Relaxed structures: Fm-3m Ir(110) on Im-3m Ra(110)

2 cells of Ir(110) on 1 of Ra(110), with [1-12] along [1-1-1]; the film is strained by −4.1% and −4.1% in the plane and +3.3% along its normal. The learned potential PET-MAD placed the film on the substrate, for up to three pairs of terminations. DFT then relaxed up to 6 Å on each side of the interface, with the rest of the substrate held and the rest of the film rigid, and the same atoms of each slab alone.

The interface (Ir18Ra4), relaxed in r2SCAN+rVV10:
22
Lattice="4.5007 0 0 -1.5002 4.2433 0 0 0 38.4" pbc="T T F"
Ra 1.56 2.118 6.622
Ra 0 0 10.525
Ra 1.567 2.063 14.199
Ra -0.714 3.696 18.32
Ir 4.039 0.952 20.685
Ir 1.143 2.999 20.678
Ir 1.824 0.891 21.981
Ir 3.346 3.045 22.053
Ir 4.087 0.914 23.493
Ir 1.091 3.032 23.489
Ir 1.837 0.91 24.868
Ir 3.339 3.034 24.868
Ir 4.088 0.912 26.273
Ir 1.088 3.033 26.273
Ir 1.838 0.911 27.631
Ir 3.338 3.032 27.631
Ir 4.089 0.91 29.042
Ir 1.088 3.032 29.042
Ir 1.839 0.909 30.478
Ir 3.34 3.031 30.478
Ir 4.091 0.908 31.765
Ir 1.09 3.03 31.765

The strained slab of Fm-3m Ir(110) alone (Ir18), relaxed in r2SCAN+rVV10:
18
Lattice="4.5007 0 0 -1.5002 4.2433 0 0 0 25.6" pbc="T T F"
Ir 4.095 0.909 7.299
Ir 1.095 3.031 7.299
Ir 1.844 0.909 8.58
Ir 3.344 3.031 8.581
Ir 4.094 0.91 10.038
Ir 1.093 3.032 10.037
Ir 1.843 0.911 11.427
Ir 3.343 3.033 11.426
Ir 4.093 0.912 12.81
Ir 1.092 3.033 12.81
Ir 1.842 0.911 14.168
Ir 3.342 3.033 14.168
Ir 4.093 0.911 15.579
Ir 1.093 3.032 15.579
Ir 1.844 0.91 17.015
Ir 3.344 3.031 17.015
Ir 4.096 0.908 18.303
Ir 1.095 3.03 18.303
